Relaxed structures from a DFT study of N in place of O at the 180° domain wall on (010) in polar orthorhombic (Pca21) ZrO2

They can include metastable forms and reference structures, such as a clean host or a free molecule. Learned potentials proposed many of the starting structures, and made any amorphous part.

The defect with the wall at one place (NO111Zr56, charge -1), relaxed in r2SCAN+rVV10:
168
Lattice="5.0826 5.2714 0 -5.0826 5.2714 0 0.0007 0.0002 35.3542" pbc="T T T"
O -1.216 1.374 0.215
O -3.757 6.53 0.215
O 1.325 6.53 0.215
O -1.216 6.645 0.215
Zr 0.084 2.809 1.168
Zr -2.457 5.094 1.167
Zr 2.625 5.093 1.167
Zr 0.084 8.08 1.168
O -3.105 3.305 2.127
O 1.978 3.304 2.127
O -0.564 4.596 2.127
O -0.564 9.868 2.127
O -0.557 1.954 2.891
O -3.099 5.946 2.891
O 1.983 5.946 2.891
O -0.557 7.226 2.892
Zr 0.107 0.162 3.878
Zr 0.106 5.434 3.878
Zr -2.435 7.736 3.878
Zr 2.647 7.736 3.877
O -1.154 3.859 4.835
O -3.696 4.038 4.835
O 1.386 4.038 4.834
O -1.155 9.13 4.835
O -1.168 1.223 5.232
O -1.168 6.495 5.234
O -3.709 6.674 5.233
O 1.374 6.673 5.233
Zr 0.101 2.795 6.234
Zr -2.437 5.1 6.235
Zr 2.643 5.101 6.232
Zr 0.103 8.065 6.235
O -3.129 3.319 7.201
O 1.952 3.321 7.2
O -0.586 4.575 7.203
O -0.591 9.844 7.2
O -0.605 1.928 7.915
O -3.144 5.963 7.916
O 1.939 5.962 7.919
O -0.6 7.2 7.919
Zr 0.09 0.156 8.938
Zr 0.098 5.426 8.946
Zr -2.448 7.739 8.937
Zr 2.632 7.733 8.944
O -1.157 3.846 9.889
O -3.705 4.04 9.885
O 1.385 4.041 9.898
O -1.163 9.12 9.891
O -1.182 6.49 10.284
O 3.901 6.486 10.28
O -3.724 6.678 10.273
O 1.361 6.671 10.288
Zr 0.095 2.791 11.303
Zr -2.453 5.098 11.283
Zr 2.647 5.088 11.313
Zr 0.089 8.07 11.308
O -3.136 3.312 12.245
O 1.915 3.328 12.277
O -0.609 4.572 12.256
O -0.596 9.84 12.257
O -3.166 5.967 12.939
O -0.645 1.926 12.972
O 1.918 5.961 12.989
O -0.605 7.193 12.987
Zr 0.098 0.194 14.044
Zr 0.075 5.429 13.988
Zr -2.484 7.712 14.032
Zr 2.606 7.735 13.99
O -1.195 3.875 14.944
O -3.736 3.989 14.937
O 1.354 4.059 14.974
O -1.195 9.142 14.988
O -1.154 6.503 15.362
O 3.848 6.515 15.36
N -3.731 6.653 15.363
O 1.347 6.666 15.368
Zr 0.094 2.771 16.3
Zr -2.491 5.133 16.304
Zr 2.608 5.104 16.34
Zr 0.077 8.073 16.331
O -3.167 3.343 17.334
O -0.595 4.605 17.332
O -0.606 9.863 17.336
O 1.94 3.348 17.36
O -0.598 1.953 18.066
O -3.116 5.955 18.101
O 1.944 5.977 18.069
O -0.596 7.237 18.073
Zr 0.095 0.178 19.027
Zr 0.082 5.438 19.013
Zr -2.453 7.745 19.037
Zr 2.633 7.755 19.021
O -1.184 3.875 20.033
O -3.724 4.047 20.034
O 1.356 4.049 20.034
O -1.181 9.151 20.03
O -1.165 1.241 20.432
O -1.165 6.511 20.438
O -3.711 6.684 20.446
O 1.38 6.689 20.432
Zr 0.092 2.813 21.382
Zr -2.447 5.113 21.38
Zr 2.635 5.116 21.376
Zr 0.096 8.08 21.377
O -3.107 3.323 22.377
O 1.975 3.324 22.376
O -0.568 4.601 22.377
O -0.566 9.873 22.374
O -0.565 1.973 23.143
O -3.106 5.948 23.144
O 1.975 5.949 23.141
O -0.564 7.245 23.143
Zr 0.082 0.181 24.088
Zr 0.082 5.455 24.09
Zr -2.459 7.739 24.088
Zr 2.623 7.738 24.09
O -3.757 3.904 25.053
O 1.326 3.904 25.053
O -1.215 4.015 25.054
O 3.867 4.015 25.053
O -1.186 1.261 25.494
O -1.186 6.533 25.495
O -3.727 6.657 25.495
O 1.356 6.657 25.495
Zr 0.052 2.815 26.42
Zr -2.49 5.102 26.42
Zr 2.594 5.101 26.42
Zr 0.052 8.087 26.421
O -1.843 3.313 27.404
O -4.384 4.602 27.404
O 0.699 4.602 27.404
O -1.843 8.585 27.404
O 0.682 1.967 28.174
O -1.859 5.947 28.174
O 3.224 5.947 28.174
O 0.682 7.238 28.174
Zr 0.025 0.173 29.131
Zr 0.025 5.444 29.131
Zr -2.516 7.74 29.131
Zr 2.567 7.74 29.131
O 1.295 3.874 30.106
O -1.246 4.037 30.106
O 3.837 4.037 30.106
O 1.296 9.146 30.106
O -1.249 1.402 30.517
O -3.79 6.509 30.518
O 1.293 6.509 30.517
O -1.249 6.673 30.518
Zr 0.027 2.806 31.481
Zr -2.515 5.104 31.48
Zr 2.568 5.104 31.48
Zr 0.027 8.078 31.481
O -1.856 3.311 32.449
O -4.397 4.598 32.45
O 0.685 4.598 32.45
O -1.856 8.582 32.449
O 0.697 1.964 33.219
O -1.844 5.943 33.219
O 3.239 5.943 33.218
O 0.697 7.236 33.219
Zr 0.052 0.175 34.191
Zr 0.052 5.446 34.191
Zr -2.489 7.731 34.191
Zr 2.594 7.731 34.191
O -1.186 3.892 35.128
O -3.728 4.013 35.128
O 1.355 4.013 35.128
O -1.186 9.163 35.128
